Relaxed surfaces of HgSn10As30 (R-3m)

Miller indices refer to the conventional cell with roughly a = 7.7 Å, c = 58.9 Å. A slab's termination, or an adsorbate's site, needn't be the most stable one. Unless it was free, the lattice is the bulk crystal's, which may come from another functional.

A (10-17) slab (60 As, 2 Hg and 20 Sn atoms), relaxed in r2SCAN+rVV10 with the first 29 atoms held:
82
Lattice="7.7341 0 0 -3.8671 25.1065 0 0 0 24.5079" pbc="T T F"
As -2.02 17.018 10.461
As 2.02 17.018 10.461
As 3.867 18.636 10.528
Sn 0 18.899 10.455
As -1.839 12.777 10.975
As 1.839 12.777 10.975
As 0 14.402 11.039
Sn 3.867 14.643 10.987
As 2.026 8.546 11.49
As 5.708 8.546 11.49
Sn 0 10.397 11.512
As 3.867 10.17 11.565
As 1.849 4.309 12.013
As 5.885 4.309 12.013
Sn 3.867 6.152 12.035
As 0 5.936 12.126
Hg 0 2.13 12.382
As 3.867 23.43 12.638
Sn 0 23.214 12.729
As -2.018 25.057 12.751
As 2.018 25.057 12.751
As 0 19.196 13.199
Sn 3.867 18.969 13.252
As -1.841 20.82 13.274
As 1.841 20.82 13.274
As 3.867 14.964 13.725
Sn 0 14.723 13.777
As -2.028 16.589 13.789
As 2.028 16.589 13.789
As 0 19.206 7.613
As -1.828 20.814 7.665
As 1.828 20.814 7.665
Sn 3.867 19.032 7.775
As 3.867 14.864 8.089
As -2.063 16.493 8.071
As 2.063 16.493 8.071
Sn 0 14.696 8.278
Hg 3.867 0.44 8.533
As 0 10.59 8.613
As -1.809 12.209 8.586
As 1.809 12.209 8.586
Sn 3.867 10.408 8.825
As 2.028 7.945 9.102
As 5.706 7.945 9.102
As 3.867 6.354 9.236
Sn 0 6.108 9.344
As 1.914 3.56 9.67
As 5.82 3.56 9.67
As 0 2.006 9.781
Sn 3.867 23.167 9.922
As -1.87 21.259 10.078
As 1.87 21.259 10.078
As 0 22.839 10.07
Sn 3.867 2.042 10.972
As 0 10.796 14.223
Sn 3.867 2.533 14.254
As -1.863 12.391 14.264
As 1.863 12.391 14.264
Sn 3.867 10.502 14.467
As 3.867 6.447 14.717
As 2.032 8.081 14.707
As 5.702 8.081 14.707
Sn 0 6.219 14.863
As 0 2.249 14.987
As 1.922 0.708 15.078
As 5.812 0.708 15.078
Sn 3.867 23.259 15.427
As 0 23.015 15.529
As -1.836 21.416 15.658
As 1.836 21.416 15.658
Sn 0 18.95 15.953
As -2.061 17.153 16.177
As 2.061 17.153 16.177
As 3.867 18.779 16.158
Sn 3.867 14.677 16.492
As -1.796 12.892 16.666
As 1.796 12.892 16.666
As 0 14.528 16.684
Sn 0 10.339 16.962
As 2.033 8.549 17.119
As 5.701 8.549 17.119
As 3.867 10.157 17.249
